Relaxed structures from a DFT study of atomic H adsorbed on GaN(0001), with OH on three in four of the top Ga atoms and H2O on the rest

They can include metastable forms and reference structures, such as a clean host or a free molecule. Learned potentials proposed many of the starting structures, and made any amorphous part.

A slab (Ga48H25N48O12, net moment 1 μB), relaxed in r2SCAN+rVV10 with the first 57 atoms held:
133
Lattice="11.0056 0 0 -5.5028 9.5311 0 0 0 29" pbc="T T F"
H 1.828 0.011 5
H -0.904 1.588 5.001
H 1.827 3.166 5.001
H 7.331 3.188 5
H 4.599 4.765 5.001
H 7.33 6.343 5
H 1.828 6.365 5.001
H -0.904 7.942 5.001
H 1.827 9.52 5.001
N 7.339 0.003 6.021
N 4.586 1.588 5.954
N 10.085 1.588 6.021
N 1.836 3.18 6.021
N 7.339 3.174 6.02
N -0.917 4.766 5.954
N 4.582 4.765 6.021
N -3.667 6.357 6.02
N 1.836 6.351 6.021
N -0.921 7.942 6.021
N 4.586 7.942 5.954
N -3.667 9.528 6.02
Ga 3.708 0.068 6.604
Ga 0.917 1.588 6.64
Ga 6.341 1.589 6.604
Ga 3.708 3.109 6.604
Ga -1.795 3.245 6.604
Ga 0.839 4.766 6.604
Ga 6.42 4.765 6.64
Ga -1.795 6.286 6.604
Ga 3.708 6.422 6.604
Ga 0.917 7.942 6.64
Ga 6.342 7.943 6.604
Ga 3.708 9.463 6.603
N 3.668 0 8.56
N 9.171 0 8.56
N 0.917 1.589 8.56
N 6.42 1.589 8.56
N -1.834 3.177 8.56
N 3.668 3.177 8.56
N 0.917 4.766 8.56
N 6.42 4.766 8.56
N -1.834 6.354 8.56
N 3.668 6.354 8.56
N -4.586 7.943 8.56
N 0.917 7.943 8.56
Ga 1.834 0 9.198
Ga 7.337 0 9.198
Ga -0.917 1.589 9.198
Ga 4.586 1.589 9.198
Ga 1.834 3.177 9.198
Ga 7.337 3.177 9.198
Ga -0.917 4.766 9.198
Ga 4.586 4.766 9.198
Ga -3.668 6.354 9.198
Ga 1.834 6.354 9.198
Ga -0.917 7.943 9.198
Ga 4.586 7.943 9.198
N 10.085 1.586 11.15
N 1.846 0.003 11.156
N 4.584 1.592 11.164
N 1.83 3.172 11.162
N 7.341 3.183 11.15
N -0.919 4.772 11.16
N 4.587 4.762 11.165
N 7.335 6.35 11.163
N 1.839 6.355 11.151
N -0.922 7.933 11.164
N 4.595 7.951 11.157
N 1.82 9.526 11.152
Ga 9.157 0.002 11.765
Ga 0.91 1.577 11.78
Ga 6.423 1.599 11.778
Ga -1.83 3.18 11.781
Ga 3.664 3.174 11.789
Ga 0.915 4.771 11.777
Ga 6.424 4.761 11.795
Ga -1.843 6.349 11.813
Ga 3.675 6.364 11.769
Ga -4.571 7.949 11.785
Ga 0.911 7.93 11.786
Ga -1.822 9.529 11.801
N 9.132 0.001 13.736
N 0.897 1.574 13.737
N 6.433 1.605 13.735
N -1.821 3.178 13.733
N 0.923 4.774 13.742
N 3.693 6.383 13.736
N 0.916 7.913 13.747
N 3.702 0 13.771
N 3.65 3.182 13.798
N 6.417 4.752 13.764
N -1.859 6.336 13.807
N -4.565 7.966 13.754
Ga 1.8 3.169 14.296
Ga 4.586 4.776 14.309
Ga 4.6 7.982 14.291
Ga 1.796 9.522 14.301
Ga 1.864 0.024 14.383
Ga 4.609 1.597 14.379
Ga 10.068 1.588 14.354
Ga 7.367 3.177 14.387
Ga -0.906 4.749 14.379
Ga 1.86 6.345 14.366
Ga 7.305 6.358 14.399
Ga -0.919 7.921 14.396
O 1.913 0.351 16.214
O 10.014 1.347 16.21
O 5.005 1.719 16.205
O 7.668 3.195 16.22
O -0.654 4.608 16.236
O 4.535 5.075 16.248
O 2.202 6.204 16.191
O 6.861 6.454 16.229
O 4.732 8.354 16.222
O 1.38 9.502 16.235
O 1.526 3.06 16.252
O -0.772 7.929 16.255
H 6.197 0.719 16.371
H 0.647 3.519 16.431
H 3.656 5.563 16.422
H 5.324 5.655 16.442
H 0.801 8.707 16.409
H 4.625 9.39 16.358
H 9.195 1.751 16.544
H 1.468 2.098 16.489
H 5.614 8.091 16.546
H -1.445 4.19 16.614
H -0.859 7.029 16.596
H -2.945 9.308 16.65
H 6.847 3.008 16.693
H 1.463 5.856 16.703
H 4.245 1.602 16.785
H 7.418 5.879 16.768

A slab (Ga48H25N48O12, net moment 1 μB), relaxed in r2SCAN+rVV10 with the first 57 atoms held:
133
Lattice="11.0056 0 0 -5.5028 9.5311 0 0 0 29" pbc="T T F"
H 1.828 0.011 5
H -0.904 1.588 5.001
H 1.827 3.166 5.001
H 7.331 3.188 5
H 4.599 4.765 5.001
H 7.33 6.343 5
H 1.828 6.365 5.001
H -0.904 7.942 5.001
H 1.827 9.52 5.001
N 7.339 0.003 6.021
N 4.586 1.588 5.954
N 10.085 1.588 6.021
N 1.836 3.18 6.021
N 7.339 3.174 6.02
N -0.917 4.766 5.954
N 4.582 4.765 6.021
N -3.667 6.357 6.02
N 1.836 6.351 6.021
N -0.921 7.942 6.021
N 4.586 7.942 5.954
N -3.667 9.528 6.02
Ga 3.708 0.068 6.604
Ga 0.917 1.588 6.64
Ga 6.341 1.589 6.604
Ga 3.708 3.109 6.604
Ga -1.795 3.245 6.604
Ga 0.839 4.766 6.604
Ga 6.42 4.765 6.64
Ga -1.795 6.286 6.604
Ga 3.708 6.422 6.604
Ga 0.917 7.942 6.64
Ga 6.342 7.943 6.604
Ga 3.708 9.463 6.603
N 3.668 0 8.56
N 9.171 0 8.56
N 0.917 1.589 8.56
N 6.42 1.589 8.56
N -1.834 3.177 8.56
N 3.668 3.177 8.56
N 0.917 4.766 8.56
N 6.42 4.766 8.56
N -1.834 6.354 8.56
N 3.668 6.354 8.56
N -4.586 7.943 8.56
N 0.917 7.943 8.56
Ga 1.834 0 9.198
Ga 7.337 0 9.198
Ga -0.917 1.589 9.198
Ga 4.586 1.589 9.198
Ga 1.834 3.177 9.198
Ga 7.337 3.177 9.198
Ga -0.917 4.766 9.198
Ga 4.586 4.766 9.198
Ga -3.668 6.354 9.198
Ga 1.834 6.354 9.198
Ga -0.917 7.943 9.198
Ga 4.586 7.943 9.198
N -3.66 6.344 11.15
N -0.916 1.604 11.151
N 4.588 1.587 11.165
N 1.834 3.17 11.158
N 7.334 3.167 11.165
N -0.917 4.77 11.161
N 4.58 4.772 11.153
N 1.822 6.358 11.159
N -0.914 7.943 11.166
N 4.59 7.954 11.154
N -3.666 9.528 11.152
N 1.83 9.518 11.162
Ga 9.173 0.019 11.772
Ga 0.915 1.577 11.781
Ga 6.42 1.569 11.796
Ga -1.831 3.19 11.795
Ga 3.671 3.175 11.772
Ga 0.914 4.762 11.787
Ga 6.417 4.765 11.761
Ga -1.829 6.356 11.806
Ga 3.658 6.372 11.758
Ga -4.574 7.933 11.77
Ga 0.911 7.939 11.824
Ga -1.835 9.529 11.797
N 9.192 0.035 13.726
N 0.919 1.57 13.737
N 6.4 4.753 13.72
N 3.665 6.392 13.725
N -4.567 7.912 13.732
N 3.661 0.009 13.761
N 6.426 1.552 13.788
N -1.846 3.203 13.776
N 3.676 3.19 13.757
N 0.922 4.746 13.755
N -1.837 6.358 13.774
N 0.913 7.93 13.81
Ga 1.833 3.154 14.291
Ga 7.321 3.162 14.281
Ga 4.573 4.796 14.272
Ga 4.608 7.973 14.257
Ga -0.905 1.617 14.387
Ga 4.581 1.583 14.372
Ga -0.912 4.785 14.425
Ga 1.838 6.335 14.382
Ga 7.338 6.323 14.368
Ga -0.938 7.955 14.419
Ga -3.673 9.513 14.378
Ga 1.877 9.501 14.411
O 4.491 1.792 16.239
O -0.649 1.851 16.206
O 7.047 3.303 16.249
O 4.419 5.03 16.227
O 7.066 5.921 16.2
O 2.14 6.099 16.215
O 4.709 8.197 16.216
O -3.881 9.386 16.225
O 2.329 9.441 16.224
O 1.994 2.833 16.251
O -0.761 4.999 16.253
O -1.126 8.126 16.259
H 2.884 2.396 16.422
H 7.029 4.304 16.418
H 3.476 5.481 16.373
H 3.887 8.725 16.444
H 5.558 8.704 16.418
H 1.277 2.213 16.52
H 6.187 2.894 16.502
H 5.129 5.631 16.53
H 1.384 5.628 16.599
H -3.103 8.92 16.574
H 4.554 0.919 16.656
H 9.568 1.642 16.719
H -0.736 4.124 16.664
H -0.874 7.296 16.688
H -3.275 6.327 16.77
H 1.662 8.994 16.758

A slab (Ga48H24N48O12), relaxed in r2SCAN+rVV10 with the first 57 atoms held:
132
Lattice="11.0056 0 0 -5.5028 9.5311 0 0 0 29" pbc="T T F"
H 1.828 0.011 5
H -0.904 1.588 5.001
H 1.827 3.166 5.001
H 7.331 3.188 5
H 4.599 4.765 5.001
H 7.33 6.343 5
H 1.828 6.365 5.001
H -0.904 7.942 5.001
H 1.827 9.52 5.001
N 7.339 0.003 6.021
N 4.586 1.588 5.954
N 10.085 1.588 6.021
N 1.836 3.18 6.021
N 7.339 3.174 6.02
N -0.917 4.766 5.954
N 4.582 4.765 6.021
N -3.667 6.357 6.02
N 1.836 6.351 6.021
N -0.921 7.942 6.021
N 4.586 7.942 5.954
N -3.667 9.528 6.02
Ga 3.708 0.068 6.604
Ga 0.917 1.588 6.64
Ga 6.341 1.589 6.604
Ga 3.708 3.109 6.604
Ga -1.795 3.245 6.604
Ga 0.839 4.766 6.604
Ga 6.42 4.765 6.64
Ga -1.795 6.286 6.604
Ga 3.708 6.422 6.604
Ga 0.917 7.942 6.64
Ga 6.342 7.943 6.604
Ga 3.708 9.463 6.603
N 3.668 0 8.56
N 9.171 0 8.56
N 0.917 1.589 8.56
N 6.42 1.589 8.56
N -1.834 3.177 8.56
N 3.668 3.177 8.56
N 0.917 4.766 8.56
N 6.42 4.766 8.56
N -1.834 6.354 8.56
N 3.668 6.354 8.56
N -4.586 7.943 8.56
N 0.917 7.943 8.56
Ga 1.834 0 9.198
Ga 7.337 0 9.198
Ga -0.917 1.589 9.198
Ga 4.586 1.589 9.198
Ga 1.834 3.177 9.198
Ga 7.337 3.177 9.198
Ga -0.917 4.766 9.198
Ga 4.586 4.766 9.198
Ga -3.668 6.354 9.198
Ga 1.834 6.354 9.198
Ga -0.917 7.943 9.198
Ga 4.586 7.943 9.198
N 1.844 0.007 11.136
N 4.587 1.595 11.145
N 10.086 1.586 11.13
N 7.338 3.18 11.137
N -0.912 4.771 11.149
N 4.587 4.758 11.148
N 7.337 6.346 11.147
N 1.835 6.361 11.139
N -0.925 7.933 11.146
N 4.597 7.949 11.134
N 1.818 9.523 11.132
N 1.831 3.178 11.151
Ga 3.681 0.003 11.796
Ga 9.154 0 11.762
Ga 0.908 1.581 11.78
Ga 6.424 1.589 11.792
Ga -1.831 3.177 11.781
Ga 3.666 3.17 11.799
Ga 0.92 4.778 11.794
Ga 6.424 4.759 11.801
Ga -1.84 6.347 11.816
Ga 3.674 6.364 11.761
Ga -4.569 7.95 11.779
Ga 0.904 7.939 11.805
N 3.692 0.011 13.729
N 0.896 1.584 13.717
N 6.434 1.59 13.719
N -1.824 3.17 13.711
N 3.694 6.379 13.698
N 0.893 7.929 13.742
N -4.558 7.965 13.722
N 3.641 9.525 13.69
N 3.653 3.179 13.783
N 0.937 4.791 13.753
N 6.415 4.752 13.753
N -1.854 6.329 13.781
Ga 10.063 1.576 14.346
Ga 1.803 3.171 14.307
Ga 4.582 4.778 14.31
Ga 4.601 7.98 14.271
Ga 1.866 0.029 14.374
Ga 4.621 1.579 14.41
Ga 7.358 3.156 14.389
Ga -0.909 4.742 14.383
Ga 1.857 6.387 14.381
Ga 7.316 6.359 14.395
Ga -0.934 7.944 14.413
Ga 1.818 9.526 14.39
O 1.95 0.351 16.184
O 10.073 1.282 16.187
O 4.995 1.72 16.193
O 1.501 3.112 16.229
O 7.648 3.172 16.197
O -0.709 4.491 16.209
O 4.469 5.119 16.219
O 2.209 6.369 16.197
O 6.816 6.463 16.195
O -1.215 8.029 16.217
O 4.773 8.314 16.175
O 1.909 9.36 16.206
H 4.697 9.37 16.313
H 0.612 3.595 16.402
H 3.622 5.691 16.377
H 9.188 1.5 16.525
H 1.441 2.165 16.501
H -1.498 4.034 16.546
H 5.297 5.617 16.457
H 2.161 7.285 16.526
H 5.656 8.004 16.466
H 6.587 0.176 16.578
H 6.863 2.829 16.648
H -2.859 9.317 16.562
H -0.791 7.314 16.703
H 4.222 1.626 16.758
H -3.492 6.204 16.807
